Relaxed crystal structures

Rb2B10O14(OH)4·H2O (P-1), relaxed in r2SCAN:
{"group": "P-1", "cell": {"a": 7.602, "b": 9.236, "c": 12.104, "alpha": 99.62, "beta": 106.99, "gamma": 91.56}, "sites": [["Rb", "2i", 0.0097, 0.4564, 0.2426], ["Rb", "2i", 0.4026, 0.2087, 0.7092], ["H", "2i", 0.0861, 0.8272, 0.5934], ["H", "2i", 0.1207, 0.3694, 0.4984], ["H", "2i", 0.2824, 0.8503, 0.7758], ["H", "2i", 0.1464, 0.9742, 0.7794], ["H", "2i", 0.2406, 0.1133, 0.1312], ["H", "2i", 0.3596, 0.9158, 0.0225], ["B", "2i", 0.0838, 0.146, 0.9738], ["B", "2i", 0.0871, 0.8415, 0.4334], ["B", "2i", 0.0973, 0.8392, 0.2307], ["B", "2i", 0.1335, 0.6723, 0.0578], ["B", "2i", 0.2787, 0.0259, 0.3992], ["B", "2i", 0.3108, 0.5431, 0.5588], ["B", "2i", 0.325, 0.4572, 0.0587], ["B", "2i", 0.4626, 0.2564, 0.3995], ["B", "2i", 0.4891, 0.7415, 0.9689], ["B", "2i", 0.4924, 0.6361, 0.7659], ["O", "2i", 0.007, 0.742, 0.9799], ["O", "2i", 0.02, 0.7873, 0.3166], ["O", "2i", 0.0276, 0.7762, 0.5106], ["O", "2i", 0.0512, 0.1054, 0.8569], ["O", "2i", 0.1991, 0.9093, 0.7266], ["O", "2i", 0.1752, 0.7147, 0.1745], ["O", "2i", 0.1899, 0.4425, 0.4738], ["O", "2i", 0.2106, 0.965, 0.4768], ["O", "2i", 0.205, 0.5529, 0.0057], ["O", "2i", 0.2125, 0.0762, 0.0473], ["O", "2i", 0.2422, 0.9598, 0.2861], ["O", "2i", 0.3403, 0.5445, 0.6753], ["O", "2i", 0.3775, 0.4613, 0.1752], ["O", "2i", 0.3838, 0.3541, 0.9831], ["O", "2i", 0.3893, 0.1537, 0.4476], ["O", "2i", 0.4097, 0.2636, 0.2838], ["O", "2i", 0.4026, 0.6452, 0.5195], ["O", "2i", 0.4154, 0.7276, 0.8509], ["O", "2i", 0.4432, 0.8427, 0.0495]]}

Na3B3Te2O12 (Ia-3d), relaxed in r2SCAN:
{"group": "Ia-3d", "cell": {"a": 11.376}, "sites": [["Na", "24c", 0.125, 0, 0.25], ["Te", "16a", 0, 0, 0], ["B", "24d", 0.375, 0, 0.25], ["O", "96h", 0.0422, 0.0467, 0.6575]]}

SbB4As3O16 (I-4), relaxed in r2SCAN:
{"group": "I-4", "cell": {"a": 6.427, "c": 13.775}, "sites": [["Sb", "2a", 0, 0, 0], ["As", "2b", 0, 0, 0.5], ["As", "2c", 0, 0.5, 0.25], ["As", "2d", 0, 0.5, 0.75], ["B", "8g", 0.2627, 0.2535, 0.1287], ["O", "8g", 0.2372, 0.0634, 0.0728], ["O", "8g", 0.2094, 0.0592, 0.5682], ["O", "8g", 0.2115, 0.5685, 0.3156], ["O", "8g", 0.2227, 0.5511, 0.8113]]}

SbB4As3O16 (I-4), relaxed in r2SCAN0:
{"group": "I-4", "cell": {"a": 6.399, "c": 13.757}, "sites": [["Sb", "2a", 0, 0, 0], ["As", "2b", 0, 0, 0.5], ["As", "2c", 0, 0.5, 0.25], ["As", "2d", 0, 0.5, 0.75], ["B", "8g", 0.2628, 0.2534, 0.1287], ["O", "8g", 0.2339, 0.0645, 0.0728], ["O", "8g", 0.2066, 0.061, 0.568], ["O", "8g", 0.2084, 0.5703, 0.3154], ["O", "8g", 0.2198, 0.5522, 0.8115]]}

B2TeO6 (P-3), relaxed in r2SCAN:
{"group": "P-3", "cell": {"a": 4.743, "c": 5.074}, "sites": [["Te", "1a", 0, 0, 0], ["B", "2d", "1/3", "2/3", 0.7857], ["O", "6g", 0.9335, 0.2919, 0.2184]]}

SbB5As4O20 (I-4), relaxed in r2SCAN:
{"group": "I-4", "cell": {"a": 10.147, "c": 6.866}, "sites": [["Sb", "2a", 0, 0, 0], ["As", "8g", 0.4002, 0.8008, -0.0045], ["B", "8g", 0.1067, 0.2041, 0.2606], ["B", "2d", 0, 0.5, 0.75], ["O", "8g", 0.1301, 0.0866, 0.1447], ["O", "8g", 0.5133, 0.8796, 0.1327], ["O", "8g", 0.2772, 0.7237, 0.1163], ["O", "8g", 0.4835, 0.6833, 0.8717], ["O", "8g", 0.3254, 0.9139, 0.8536]]}

LiBTeO5 (C2/c), relaxed in r2SCAN:
{"group": "C2/c", "cell": {"a": 6.435, "b": 7.773, "c": 6.978, "beta": 117.27}, "sites": [["Li", "4e", 0, 0.1497, 0.25], ["Te", "4b", 0.5, 0, 0.5], ["B", "4e", 0, 0.179, 0.75], ["O", "4e", 0.5, 0.1039, 0.75], ["O", "8f", 0.1785, 0.0578, 0.9038], ["O", "8f", 0.3965, 0.217, 0.3611]]}

SbB4As3O16 (P-4), relaxed in r2SCAN:
{"group": "P-4", "cell": {"a": 4.527, "c": 13.867}, "sites": [["Sb", "1a", 0, 0, 0], ["As", "1b", 0, 0, 0.5], ["As", "2f", 0.5, 0.5, 0.2566], ["B", "2g", 0, 0.5, 0.136], ["B", "2g", 0, 0.5, 0.6218], ["O", "4h", 0.1702, 0.2918, 0.0776], ["O", "4h", 0.7786, 0.3392, 0.194], ["O", "4h", 0.6557, 0.7752, 0.321], ["O", "4h", 0.155, 0.2755, 0.5644]]}

SbB4As3O16 (R3), relaxed in r2SCAN:
{"group": "R3", "cell": {"a": 9.138, "c": 16.615}, "sites": [["Sb", "3a", 0, 0, 0.1622], ["As", "9b", 0.1291, 0.3787, 0.9791], ["B", "3a", 0, 0, 0.3954], ["B", "9b", 0.1852, 0.131, 0.0166], ["O", "3a", 0, 0, -0.0102], ["O", "9b", 0.1844, 0.1706, 0.099], ["O", "9b", 0.245, 0.2845, 0.966], ["O", "9b", 0.3041, 0.0716, 0.9957], ["O", "9b", 0.1439, 0.5029, 0.9019], ["O", "9b", 0.1865, 0.513, 0.061]]}

SbB4As3O16 (P-4), relaxed in r2SCAN:
{"group": "P-4", "cell": {"a": 6.428, "c": 6.873}, "sites": [["Sb", "1a", 0, 0, 0], ["As", "1c", 0.5, 0.5, 0], ["As", "2g", 0, 0.5, 0.4908], ["B", "4h", 0.2614, 0.2485, 0.2572], ["O", "4h", 0.2397, 0.0589, 0.1446], ["O", "4h", 0.7074, 0.5635, 0.1373], ["O", "4h", 0.2195, 0.5579, 0.6152], ["O", "4h", 0.0623, 0.2847, 0.3612]]}
